Relaxed structures from a DFT study of B on Si's site next to P on Si's site in SiO2 (P3221)

They can include metastable forms and reference structures, such as a clean host or a free molecule. Learned potentials proposed many of the starting structures, and made any amorphous part.

A periodic cell (BO96PSi46, charge +1, net moment 1 μB), relaxed in HSE06:
144
Lattice="-12.4556 4.3147 0 -2.4911 -12.9442 0 7.4733 4.3147 10.9336" pbc="T T T"
Si -6.159 -10.697 0.007
Si -3.649 -6.48 0.015
Si -8.747 -6.385 0.016
Si -6.14 -2.088 0.014
Si -8.646 2.259 0.02
B -13.67 -6.49 0.118
O -4.724 -10.459 0.695
O -12.314 -6.22 0.748
O -9.742 -1.753 0.703
O -4.752 -1.739 0.744
O -12.208 2.503 0.678
O -7.241 2.572 0.743
O -7.401 -6.137 0.834
O -2.322 -6.067 0.817
O -4.856 -6.847 1.011
O -2.171 -11.062 1.088
O -9.923 -6.828 1.115
O -12.252 -2.473 1.086
O -7.252 -2.531 1.099
O -2.252 -2.524 1.097
O -9.719 1.773 1.118
O -4.75 1.783 1.113
Si -3.609 -10.869 1.789
Si -6.21 -6.591 1.835
P -11.274 -6.548 1.787
Si -8.672 -2.251 1.798
Si -3.659 -2.233 1.82
Si -11.142 2.076 1.807
Si -6.164 2.052 1.834
Si -1.189 -6.537 1.859
O -9.196 -3.634 2.464
O -4.151 -3.603 2.507
O -6.685 0.688 2.515
O -1.564 0.708 2.531
O -6.633 -7.959 2.567
O -1.632 -7.911 2.57
O -11.602 -7.813 2.584
O 0.827 -3.554 2.586
O -11.118 -5.38 2.778
O -3.519 -9.699 2.901
O -6.006 -5.424 2.921
O -8.536 -1.132 2.947
O -3.482 -1.076 2.923
O 1.486 -1.017 2.857
O -1.024 -5.389 2.968
O -6.012 3.187 2.97
Si -10.124 -4.303 3.583
Si -5.077 -4.308 3.618
Si -7.607 -0.012 3.64
Si -2.547 0.029 3.621
Si -7.567 -8.657 3.68
Si -2.601 -8.614 3.653
Si -0.106 -4.283 3.679
Si -10.077 4.329 3.684
O -11.06 -3.225 4.313
O -6.039 -3.215 4.306
O -3.507 1.132 4.296
O -8.52 -7.558 4.372
O -3.55 -7.525 4.372
O -1.084 -3.217 4.383
O -8.553 1.081 4.353
O 1.457 1.11 4.39
O -9.245 -5.089 4.66
O -4.137 -4.985 4.738
O -9.107 3.603 4.735
O -1.677 -9.322 4.77
O 0.845 -4.994 4.772
O -6.676 -0.701 4.761
O -1.667 -0.674 4.777
O -4.155 3.616 4.815
Si -6.182 -2.076 5.434
Si -8.682 -6.38 5.456
Si 1.296 -6.38 5.452
Si -3.682 -6.346 5.468
Si -1.221 -2.049 5.483
Si -8.671 2.225 5.48
Si -3.669 2.227 5.466
Si 1.308 2.281 5.501
O -2.266 -6.096 6.191
O -7.276 -6.026 6.159
O -9.725 -1.841 6.151
O -4.769 -1.803 6.15
O 0.21 -1.801 6.17
O -7.26 2.431 6.225
O -2.254 2.469 6.189
O 2.744 2.552 6.174
O -7.239 -2.583 6.546
O 0.229 -6.832 6.567
O -4.777 -6.744 6.585
O -2.287 -2.502 6.611
O 2.688 -2.513 6.583
O -4.75 1.719 6.554
O 0.257 1.817 6.625
O -7.241 6.118 6.59
Si -1.187 -6.571 7.291
Si -6.204 -6.482 7.281
Si -8.655 -2.319 7.258
Si 1.265 -2.251 7.294
Si -3.709 -2.189 7.293
Si -6.142 2.005 7.309
Si -1.177 2.07 7.314
Si 3.792 2.059 7.3
O 3.298 -7.982 7.97
O -1.651 -7.944 7.987
O 0.781 -3.592 8.044
O 3.294 0.681 7.961
O -4.184 5.096 7.988
O -4.22 -3.482 8.114
O -6.576 0.651 8.09
O -1.604 0.716 8.072
O -3.582 -0.983 8.346
O 3.993 -5.487 8.387
O -1.055 -5.426 8.422
O -6.075 -5.312 8.403
O 1.38 -1.075 8.385
O -5.978 3.202 8.376
O 3.919 3.186 8.442
O -1.088 3.266 8.389
Si 2.37 -8.64 9.118
Si -0.134 -4.326 9.148
Si -7.469 -0.169 9.139
Si 2.417 -0.066 9.087
Si -2.628 0.05 9.116
Si -5.097 4.349 9.087
Si -0.096 4.311 9.103
Si -5.123 -4.27 9.169
O 1.439 -7.519 9.802
O -3.558 1.157 9.814
O -6.07 5.422 9.79
O -0.989 5.436 9.835
O -1.113 -3.262 9.891
O 1.56 0.994 9.936
O -6.095 -3.213 10.025
O 3.416 -0.925 10.017
O 4.158 -3.498 10.084
O -6.437 -1.056 10.122
O 0.835 3.544 10.169
O 5.813 3.637 10.234
O -4.153 3.686 10.217
O -4.205 -5.001 10.267
O 0.821 -5.007 10.252
O -1.778 -0.723 10.258
Si -3.692 2.318 10.925
Si 6.285 2.257 10.917

A periodic cell (BO96PSi46), relaxed in HSE06:
144
Lattice="-12.4556 4.3147 0 -2.4911 -12.9442 0 7.4733 4.3147 10.9336" pbc="T T T"
Si -6.164 -10.68 0.012
Si -8.726 -6.375 0.015
Si -3.684 -6.388 0.014
B -13.702 -5.935 0.406
O -4.739 -10.435 0.711
O -9.722 -1.82 0.695
O -4.752 -1.774 0.695
O -12.256 2.52 0.735
O -7.255 2.555 0.68
O -7.336 -6.141 0.792
O -2.288 -6.103 0.767
O -12.387 -5.96 0.789
O -9.896 -6.776 1.042
O -2.17 -10.96 1.139
O -4.803 -6.83 1.088
O -2.277 -2.583 1.067
O -12.226 -2.512 1.094
O -7.231 -2.531 1.106
O -4.763 1.826 1.119
O -9.755 1.869 1.052
Si -3.625 -10.831 1.808
Si -6.199 -6.58 1.844
Si -1.176 -6.575 1.833
Si -11.281 -6.496 1.823
Si -8.653 -2.271 1.814
Si -3.672 -2.249 1.794
Si -11.159 2.071 1.821
Si -6.191 2.09 1.812
O -1.622 -7.956 2.532
O -11.696 -7.886 2.531
O -9.138 -3.629 2.529
O -4.175 -3.587 2.533
O -11.594 0.682 2.517
O -6.68 0.727 2.517
O -1.563 0.726 2.524
O -6.633 -7.945 2.578
O -3.579 -9.676 2.941
O -6.026 -5.414 2.945
O -8.513 -1.108 2.923
O -3.476 -1.062 2.865
O -6.07 3.251 2.925
O -11.039 -5.384 2.976
O -1.011 -5.43 2.957
O 1.45 -1.12 2.963
Si -2.586 -8.623 3.64
Si -5.1 -4.3 3.641
Si -0.077 -4.312 3.643
Si -7.587 0 3.636
Si -2.545 0.027 3.599
Si -7.602 -8.631 3.667
Si -10.068 -4.301 3.664
Si -10.074 4.309 3.66
O -3.481 -7.475 4.323
O -6.052 -3.213 4.346
O -1.026 -3.202 4.323
O -3.508 1.115 4.299
O -8.512 -7.516 4.388
O -10.952 -3.172 4.395
O -8.542 1.077 4.354
O 1.43 1.056 4.408
O -6.637 -0.692 4.746
O -1.672 -0.694 4.748
O -9.097 3.607 4.744
O -1.679 -9.348 4.757
O -9.121 -4.999 4.768
O -4.154 -4.974 4.762
O 0.846 -4.981 4.784
O -4.215 3.589 4.791
Si -3.645 -6.339 5.445
Si -1.202 -2.063 5.45
Si -8.651 -6.353 5.493
Si 1.326 -6.336 5.511
Si -6.201 -2.066 5.467
Si -8.669 2.231 5.474
Si -3.691 2.221 5.457
Si 1.295 2.244 5.486
O -7.231 -6.08 6.22
O -2.251 -6.061 6.194
O -4.795 -1.842 6.223
O 0.191 -1.786 6.202
O -7.26 2.417 6.23
O -2.278 2.518 6.171
O 2.718 2.522 6.186
O -9.75 -1.721 6.285
O -4.728 -6.859 6.524
O -2.296 -2.561 6.532
O 0.226 -6.825 6.586
O -7.288 -2.536 6.55
O 2.679 -2.524 6.558
O -4.754 1.703 6.557
O 0.221 1.802 6.604
O -7.234 6.138 6.605
Si -6.12 -6.59 7.263
Si -1.19 -6.566 7.3
Si -8.654 -2.253 7.349
Si -3.687 -2.298 7.29
Si 1.276 -2.257 7.295
Si -6.15 1.984 7.32
Si -1.213 2.05 7.287
Si 3.789 2.064 7.301
O -1.695 -7.944 7.969
O 3.289 -7.948 8.002
O -4.116 -3.734 7.975
O 0.785 -3.614 8.009
O -1.709 0.678 7.965
O 3.32 0.686 7.99
O -4.109 5.019 8.003
O -6.571 0.65 8.118
O -5.881 -5.438 8.397
O -1.054 -5.439 8.446
O -3.52 -1.176 8.424
O 1.438 -1.104 8.408
O -5.98 3.205 8.365
O -1.084 3.204 8.409
O 3.9 3.214 8.424
O 4.028 -5.47 8.502
Si 2.36 -8.633 9.125
P -5.082 -4.289 9.081
Si -0.125 -4.317 9.138
Si -2.61 -0.027 9.102
Si 2.39 -0.012 9.108
Si -5.062 4.303 9.095
Si -0.127 4.302 9.092
Si -7.505 -0.059 9.241
O -5.953 -3.287 9.674
O 1.426 -7.53 9.836
O -3.551 1.072 9.808
O 1.456 1.091 9.817
O -5.997 5.41 9.793
O -1.057 5.418 9.796
O 3.97 -3.251 9.866
O -1.08 -3.237 9.856
O -4.123 -4.992 10.096
O 0.837 -4.997 10.237
O -1.633 -0.686 10.198
O 3.331 -0.717 10.209
O -4.13 3.607 10.207
O 0.806 3.611 10.209
O 5.784 3.6 10.229
O -6.606 -0.689 10.409
Si -3.67 2.237 10.918
Si 6.279 2.237 10.92
Si 1.305 2.254 10.922
Si -1.187 6.589 10.887

A periodic cell (BO96PSi46, charge +1, net moment 1 μB), relaxed in DD-r2SCAN (41.7% exact exchange):
144
Lattice="-12.2604 4.2471 0 -2.4521 -12.7414 0 7.3562 4.2471 10.7833" pbc="T T T"
Si -6.061 -10.508 0.003
Si -8.591 -6.259 0.001
Si -3.611 -6.28 0.026
Si -6.042 -2.006 0.007
Si -8.5 2.236 0.006
B -13.399 -6.488 0.102
O -4.611 -10.268 0.632
O -11.975 2.459 0.636
O -12.089 -6.13 0.703
O -2.201 -6.007 0.71
O -9.525 -1.73 0.652
O -4.614 -1.74 0.665
O -7.071 2.484 0.681
O -7.227 -6.044 0.772
O -2.119 -10.896 1.045
O -9.723 -6.716 1.12
O -4.707 -6.698 1.104
O -7.076 -2.484 1.136
O -2.164 -2.512 1.135
O -11.984 -2.444 1.131
O -9.518 1.739 1.14
O -4.616 1.748 1.149
Si -3.549 -10.726 1.74
P -11.079 -6.471 1.756
Si -6.11 -6.498 1.834
Si -1.147 -6.464 1.823
Si -8.513 -2.237 1.781
Si -3.593 -2.239 1.791
Si -10.953 2.012 1.78
Si -6.052 1.98 1.811
O -9.062 -3.616 2.399
O -4.135 -3.596 2.435
O -1.576 0.649 2.428
O -6.559 -7.876 2.497
O -1.634 -7.829 2.49
O -11.437 -7.74 2.502
O 0.791 -3.55 2.514
O -6.584 0.623 2.466
O -10.958 -5.338 2.769
O -3.473 -9.605 2.884
O -1.051 -5.34 2.949
O -3.461 -1.108 2.913
O 1.434 -1.046 2.856
O -5.986 -5.366 2.951
O -8.425 -1.154 2.953
O -5.957 3.097 2.956
Si -9.983 -4.239 3.535
Si -7.484 -8.53 3.628
Si -2.593 -8.481 3.596
Si -5.046 -4.236 3.582
Si -0.137 -4.224 3.628
Si -7.512 -0.015 3.604
Si -2.531 0.019 3.556
Si -9.947 4.263 3.629
O -10.91 -3.147 4.221
O -5.976 -3.112 4.231
O -3.464 1.144 4.202
O -8.415 -7.407 4.278
O -3.536 -7.372 4.258
O -1.086 -3.134 4.302
O -8.446 1.107 4.259
O 1.41 1.146 4.271
O -9.114 -4.971 4.641
O -1.686 -9.129 4.746
O -4.106 -4.869 4.71
O 0.8 -4.896 4.74
O -1.64 -0.624 4.721
O -8.994 3.593 4.714
O -6.601 -0.643 4.762
O -4.12 3.585 4.777
Si -8.53 -6.264 5.389
Si 1.283 -6.273 5.382
Si -3.622 -6.233 5.386
Si -6.071 -2.014 5.386
Si -1.175 -1.985 5.411
Si -8.519 2.218 5.405
Si -3.587 2.21 5.386
Si 1.293 2.269 5.418
O -2.184 -6.015 6.046
O -9.534 -1.822 6.041
O -4.642 -1.771 6.048
O 0.273 -1.759 6.048
O 2.741 2.516 6.044
O -7.117 -5.938 6.056
O -7.087 2.41 6.086
O -2.162 2.451 6.062
O -4.658 -6.654 6.53
O 0.265 -6.748 6.517
O -7.078 -2.53 6.521
O 2.71 -2.476 6.546
O -4.614 1.686 6.503
O -7.089 6.014 6.536
O -2.188 -2.428 6.569
O 0.296 1.765 6.559
Si -1.169 -6.504 7.181
Si -6.086 -6.404 7.2
Si -8.514 -2.308 7.174
Si -3.636 -2.209 7.21
Si 1.266 -2.243 7.199
Si -6.023 1.968 7.195
Si -1.147 1.996 7.207
Si 3.737 2.005 7.192
O -1.672 -7.872 7.832
O 3.224 -7.9 7.845
O 3.201 0.631 7.804
O -4.132 4.962 7.846
O 0.743 -3.591 7.878
O -4.143 -3.54 7.926
O -6.513 0.61 7.923
O -1.643 0.633 7.879
O -1.075 -5.389 8.329
O 3.878 -5.43 8.324
O -5.995 -5.285 8.348
O -3.577 -1.055 8.32
O 1.35 -1.124 8.337
O -5.908 3.111 8.303
O -1.076 3.123 8.338
O 3.823 3.097 8.356
Si 2.297 -8.513 9.001
Si -0.17 -4.265 9.007
Si -7.487 -0.059 8.975
Si -2.624 0.033 8.985
Si 2.319 -0.021 8.966
Si -0.135 4.241 8.984
Si -5.037 4.277 8.969
Si -5.064 -4.194 9.063
O 1.381 -7.37 9.636
O -3.525 1.172 9.642
O -6 5.369 9.624
O -1.04 5.378 9.643
O -1.122 -3.167 9.699
O 1.431 1.087 9.688
O 3.907 -3.282 9.8
O -5.949 -3.081 9.803
O 3.292 -0.73 10.02
O 0.766 -4.895 10.14
O -1.751 -0.658 10.146
O 0.794 3.588 10.11
O 5.676 3.604 10.145
O -4.113 3.659 10.123
O -4.125 -4.886 10.164
O -6.435 -0.747 10.152
Si 6.195 2.232 10.776
Si -3.608 2.297 10.78

A periodic cell (BO96PSi46), relaxed in DD-r2SCAN (41.7% exact exchange):
144
Lattice="-12.2604 4.2471 0 -2.4521 -12.7414 0 7.3562 4.2471 10.7833" pbc="T T T"
Si -6.062 -10.488 0.009
Si -3.607 -6.269 0.008
Si -8.575 -6.246 0.01
B -13.465 -5.858 0.384
O -9.521 -1.782 0.648
O -4.63 -1.745 0.646
O -7.099 2.528 0.64
O -4.625 -10.268 0.66
O -7.162 -6.04 0.724
O -2.195 -6.002 0.708
O -12.146 -5.882 0.729
O -12.009 2.483 0.675
O -2.097 -10.815 1.143
O -9.683 -6.676 1.074
O -4.669 -6.73 1.114
O -11.98 -2.474 1.127
O -7.071 -2.492 1.131
O -2.189 -2.534 1.1
O -9.553 1.83 1.087
O -4.649 1.794 1.139
Si -3.556 -10.694 1.773
Si -6.085 -6.503 1.811
Si -1.144 -6.493 1.808
Si -11.091 -6.423 1.794
Si -8.506 -2.259 1.791
Si -3.605 -2.237 1.772
Si -10.975 2.016 1.797
Si -6.086 2.035 1.789
O -4.134 -3.582 2.45
O -11.447 0.634 2.449
O -6.603 0.671 2.44
O -1.566 0.663 2.446
O -6.56 -7.867 2.491
O -1.627 -7.868 2.461
O -11.533 -7.811 2.458
O -9.024 -3.616 2.453
O -3.537 -9.579 2.929
O -5.959 -5.378 2.943
O -8.408 -1.136 2.927
O -3.46 -1.091 2.877
O -6 3.152 2.933
O -1.028 -5.383 2.956
O -10.9 -5.341 2.968
O 1.395 -1.14 2.959
Si -7.508 -8.495 3.616
Si -2.577 -8.491 3.588
Si -9.945 -4.235 3.609
Si -5.046 -4.238 3.585
Si -0.111 -4.244 3.597
Si -7.497 -0.003 3.588
Si -2.536 0.024 3.551
Si -9.947 4.242 3.61
O -3.469 -7.33 4.226
O -5.981 -3.124 4.24
O -1.047 -3.115 4.231
O -3.476 1.143 4.2
O -8.399 -7.354 4.287
O -10.818 -3.082 4.288
O -8.434 1.1 4.258
O 1.379 1.086 4.306
O -1.676 -9.152 4.733
O -9.01 -4.877 4.739
O -4.109 -4.859 4.729
O -6.556 -0.641 4.719
O -1.674 -0.642 4.725
O -8.983 3.591 4.72
O 0.804 -4.859 4.756
O -4.161 3.582 4.762
Si -8.503 -6.228 5.417
Si -3.576 -6.221 5.367
Si 1.317 -6.215 5.43
Si -6.088 -2.016 5.388
Si -1.173 -2.008 5.379
Si -8.519 2.218 5.401
Si -3.613 2.216 5.379
Si 1.29 2.237 5.41
O -2.185 2.484 6.044
O -7.072 -5.975 6.099
O -2.161 -5.974 6.058
O -4.666 -1.817 6.09
O 0.241 -1.757 6.071
O -9.541 -1.701 6.143
O -7.094 2.383 6.102
O 2.728 2.487 6.058
O -4.602 -6.737 6.484
O 0.277 -6.718 6.54
O -7.117 -2.51 6.499
O -2.207 -2.521 6.496
O 2.69 -2.487 6.515
O -4.624 1.683 6.502
O 0.272 1.779 6.557
O -7.073 6.036 6.551
Si -6.011 -6.494 7.171
Si -1.157 -6.485 7.197
Si -3.616 -2.273 7.197
Si -8.504 -2.244 7.241
Si 1.269 -2.246 7.194
Si -6.035 1.932 7.218
Si -1.176 2.004 7.188
Si 3.743 2.007 7.198
O -1.686 -7.857 7.826
O -1.697 0.637 7.825
O 3.24 0.633 7.839
O 3.211 -7.864 7.852
O -4.081 -3.691 7.862
O 0.749 -3.602 7.856
O -4.066 4.914 7.868
O -6.482 0.593 7.965
O -5.822 -5.369 8.325
O -3.495 -1.172 8.339
O 1.382 -1.127 8.331
O -5.907 3.117 8.291
O -1.095 3.127 8.328
O 3.814 3.121 8.344
O -1.073 -5.386 8.358
O 3.933 -5.421 8.41
Si 2.291 -8.495 8.998
P -5.042 -4.205 8.97
Si -0.157 -4.246 9.007
Si -2.599 -0.01 8.977
Si 2.321 -0.012 8.981
Si -5.013 4.245 8.975
Si -0.152 4.244 8.97
Si -7.407 -0.068 9.107
O -5.912 -3.187 9.51
O -3.523 1.115 9.632
O 1.405 1.116 9.644
O -5.942 5.372 9.619
O -1.064 5.388 9.621
O 1.371 -7.368 9.657
O 3.895 -3.167 9.689
O -1.095 -3.136 9.669
O -4.11 -4.861 10.017
O 0.789 -4.875 10.133
O 3.253 -0.668 10.102
O -1.644 -0.624 10.101
O -4.097 3.607 10.119
O 0.766 3.599 10.11
O 5.664 3.593 10.129
O -6.524 -0.655 10.291
Si -1.161 6.515 10.744
Si -3.601 2.236 10.773
Si 1.295 2.244 10.772
Si 6.191 2.231 10.77

A periodic cell (BO96PSi46, charge +1, net moment 1 μB), relaxed in r2SCAN:
144
Lattice="-12.2978 4.2601 0 -2.4596 -12.7802 0 7.3787 4.2601 10.8319" pbc="T T T"
B -13.493 -6.344 0.048
Si -8.608 -6.26 0.002
Si -3.589 -6.307 0.021
Si -6.055 -2.008 0.008
Si -8.52 2.246 0.017
O -4.594 -10.312 0.602
O -12.088 -6.112 0.648
O -9.517 -1.711 0.63
O -4.601 -1.737 0.646
O -11.983 2.484 0.613
O -7.208 -6.05 0.743
O -2.171 -5.983 0.707
O -7.067 2.505 0.665
O -2.075 -10.978 1.102
O -4.679 -6.74 1.126
O -9.72 -6.729 1.156
O -7.069 -2.506 1.168
O -2.141 -2.518 1.168
O -11.98 -2.447 1.165
O -9.525 1.735 1.173
O -4.603 1.739 1.169
Si -3.558 -10.782 1.747
P -11.121 -6.483 1.745
Si -6.109 -6.533 1.832
Si -1.133 -6.485 1.835
Si -8.532 -2.251 1.79
Si -3.599 -2.254 1.802
Si -10.987 2.01 1.792
Si -6.06 1.974 1.819
O -9.102 -3.65 2.385
O -4.147 -3.636 2.428
O -1.59 0.621 2.435
O -6.578 -7.933 2.476
O -1.631 -7.88 2.47
O -11.493 -7.785 2.47
O 0.779 -3.592 2.497
O -6.608 0.594 2.45
O -11.028 -5.364 2.81
O -3.487 -9.648 2.899
O 1.41 -1.071 2.902
O -6.014 -5.408 2.983
O -1.072 -5.384 3.008
O -8.475 -1.174 2.99
O -3.506 -1.126 2.953
O -5.992 3.085 2.993
Si -10.033 -4.246 3.55
Si -7.516 -8.551 3.638
Si -2.598 -8.501 3.604
Si -5.072 -4.252 3.598
Si -7.547 -0.012 3.62
Si -2.567 0.02 3.585
Si -9.986 4.282 3.64
Si -0.15 -4.235 3.652
O -3.562 -7.377 4.246
O -10.969 -3.128 4.22
O -6.018 -3.107 4.226
O -3.511 1.174 4.202
O -8.465 -7.404 4.257
O -1.117 -3.121 4.299
O -8.491 1.134 4.251
O 1.391 1.167 4.271
O -9.151 -4.95 4.687
O -9.01 3.639 4.745
O -1.689 -9.125 4.785
O -4.127 -4.857 4.761
O 0.804 -4.869 4.794
O -6.628 -0.618 4.803
O -1.677 -0.599 4.784
O -4.138 3.636 4.822
Si -8.556 -6.272 5.404
Si 1.297 -6.274 5.41
Si -3.627 -6.246 5.407
Si -6.09 -2.011 5.408
Si -1.186 -1.985 5.443
Si -8.537 2.239 5.428
Si -3.602 2.237 5.416
Si 1.308 2.289 5.441
O -9.531 -1.814 6.045
O -4.631 -1.762 6.044
O 2.78 2.536 6.047
O -7.115 -5.952 6.055
O -2.168 -6.025 6.057
O 0.283 -1.749 6.06
O -7.086 2.42 6.104
O -2.143 2.475 6.058
O 0.294 -6.769 6.572
O -4.648 -6.7 6.576
O -7.07 -2.554 6.574
O -2.183 -2.467 6.626
O 2.73 -2.486 6.582
O -4.604 1.694 6.565
O 0.325 1.775 6.61
O -7.084 6.013 6.579
Si -6.106 -6.456 7.22
Si -1.165 -6.532 7.218
Si -8.532 -2.316 7.212
Si 1.269 -2.26 7.229
Si -3.649 -2.2 7.241
Si -6.045 1.943 7.249
Si -1.145 2.003 7.234
Si 3.756 1.994 7.221
O -1.677 -7.923 7.849
O -9.068 -3.694 7.85
O 3.201 0.601 7.81
O 0.733 -3.632 7.885
O -6.524 0.562 7.946
O -1.644 0.617 7.89
O -4.16 4.934 7.851
O -4.204 -3.532 7.971
O 3.873 -5.464 8.385
O -1.108 -5.421 8.395
O -6.034 -5.339 8.402
O -3.603 -1.051 8.369
O 1.326 -1.149 8.398
O -5.96 3.092 8.382
O -1.108 3.127 8.392
O 3.82 3.079 8.414
Si 2.294 -8.541 9.033
Si -0.183 -4.277 9.049
Si -2.636 0.05 9.027
Si 2.317 -0.032 9.004
Si -5.075 4.283 9.013
Si -0.147 4.254 9.025
Si -5.1 -4.232 9.106
Si -7.437 -0.14 9.078
O 1.358 -7.38 9.646
O -6.042 5.408 9.645
O -1.151 -3.159 9.725
O 1.419 1.099 9.714
O -3.545 1.214 9.661
O -1.064 5.418 9.665
O 3.973 -3.299 9.841
O -6.055 -3.121 9.862
O 3.308 -0.727 10.073
O -4.153 -4.875 10.24
O 0.768 -4.884 10.205
O -6.462 -0.868 10.181
O -1.752 -0.623 10.209
O 0.787 3.62 10.179
O 5.692 3.649 10.21
O -4.128 3.712 10.195
Si 1.305 -6.276 10.825
Si -3.605 2.328 10.83
Si 6.219 2.253 10.824

A periodic cell (BO96PSi46), relaxed in r2SCAN:
144
Lattice="-12.2978 4.2601 0 -2.4596 -12.7802 0 7.3787 4.2601 10.8319" pbc="T T T"
Si -6.076 -10.511 0.007
Si -8.592 -6.252 0.008
Si -3.608 -6.277 0.007
B -13.496 -5.861 0.396
O -4.614 -10.288 0.638
O -9.52 -1.776 0.627
O -4.615 -1.744 0.627
O -7.094 2.548 0.621
O -7.151 -6.044 0.699
O -2.169 -6.008 0.686
O -12.157 -5.892 0.71
O -12.013 2.505 0.651
O -4.651 -6.762 1.143
O -9.682 -6.707 1.103
O -2.163 -2.548 1.129
O -9.551 1.822 1.122
O -2.077 -10.854 1.17
O -11.984 -2.491 1.16
O -7.064 -2.509 1.162
O -4.637 1.786 1.166
Si -3.562 -10.736 1.781
Si -11.117 -6.455 1.804
Si -6.095 -6.533 1.817
Si -1.139 -6.522 1.818
Si -8.527 -2.276 1.8
Si -3.606 -2.256 1.781
Si -11.001 2.012 1.806
Si -6.099 2.03 1.797
O -11.57 -7.866 2.446
O -9.058 -3.656 2.441
O -4.145 -3.625 2.439
O -11.489 0.61 2.438
O -6.63 0.643 2.427
O -1.575 0.638 2.436
O -6.587 -7.92 2.475
O -1.635 -7.92 2.45
O -3.494 -1.113 2.916
O -3.57 -9.625 2.963
O -10.955 -5.378 3.007
O -5.998 -5.413 2.979
O -1.055 -5.417 2.994
O -8.459 -1.158 2.966
O 1.374 -1.159 2.995
O -6.04 3.141 2.97
Si -7.542 -8.52 3.63
Si -2.598 -8.514 3.604
Si -5.072 -4.251 3.601
Si -0.125 -4.255 3.615
Si -9.988 -4.247 3.626
Si -7.534 -0.002 3.605
Si -2.556 0.025 3.569
Si -9.991 4.256 3.627
O -3.504 -7.329 4.213
O -6.019 -3.111 4.232
O -1.075 -3.105 4.229
O -3.51 1.167 4.198
O -8.447 -7.355 4.277
O -10.878 -3.072 4.281
O -8.485 1.124 4.254
O 1.359 1.114 4.299
O -1.69 -9.147 4.781
O -9.042 -4.861 4.786
O -4.13 -4.844 4.777
O 0.801 -4.844 4.801
O -6.581 -0.613 4.764
O -1.685 -0.613 4.773
O -9.02 3.632 4.766
O -4.176 3.626 4.806
Si -8.525 -6.237 5.44
Si -3.582 -6.231 5.389
Si -6.098 -2.011 5.41
Si -1.17 -2.002 5.406
Si -8.539 2.236 5.427
Si -3.617 2.238 5.404
Si 1.298 2.258 5.435
Si 1.327 -6.224 5.453
O -2.162 2.506 6.048
O -7.068 -5.985 6.104
O -2.14 -5.986 6.061
O -4.648 -1.811 6.091
O 0.273 -1.751 6.074
O -9.541 -1.697 6.144
O -7.086 2.403 6.103
O 2.762 2.506 6.063
O -4.589 -6.779 6.531
O -7.108 -2.531 6.55
O 0.305 -6.749 6.593
O -2.183 -2.538 6.553
O 2.73 -2.506 6.573
O -4.608 1.686 6.557
O 0.3 1.773 6.61
O -7.07 6.039 6.6
Si -6.023 -6.535 7.2
Si -1.155 -6.516 7.229
Si -3.621 -2.291 7.231
Si 1.28 -2.265 7.227
Si -1.173 2.001 7.22
Si 3.759 2.001 7.23
Si -8.522 -2.264 7.271
Si -6.049 1.928 7.252
O -1.694 -7.909 7.841
O -1.71 0.611 7.835
O 3.217 -7.918 7.862
O -4.099 -3.735 7.873
O 0.747 -3.645 7.866
O 3.241 0.605 7.85
O -4.087 4.887 7.872
O -6.506 0.561 7.974
O -5.857 -5.424 8.393
O -1.101 -5.42 8.416
O -3.531 -1.194 8.402
O 1.363 -1.152 8.396
O -5.956 3.105 8.361
O -1.119 3.118 8.39
O 3.806 3.11 8.404
O 3.919 -5.458 8.47
Si 2.287 -8.521 9.036
Si -0.17 -4.259 9.045
P -5.078 -4.218 9.008
Si -2.622 -0.009 9.017
Si 2.314 -0.012 9.022
Si -5.044 4.255 9.016
Si -0.164 4.257 9.013
Si -7.442 -0.071 9.146
O -5.968 -3.18 9.52
O -5.98 5.411 9.636
O -1.09 5.424 9.642
O 1.353 -7.373 9.675
O 3.888 -3.158 9.706
O -1.119 -3.124 9.686
O -3.559 1.138 9.653
O 1.383 1.138 9.665
O -4.131 -4.841 10.093
O 0.783 -4.862 10.2
O -1.655 -0.594 10.169
O 3.258 -0.639 10.172
O -4.116 3.647 10.19
O 0.765 3.64 10.181
O 5.679 3.635 10.198
O -6.55 -0.634 10.355
Si -3.605 2.254 10.823
Si 1.305 2.261 10.823
Si 6.219 2.252 10.818
Si -1.16 6.546 10.794
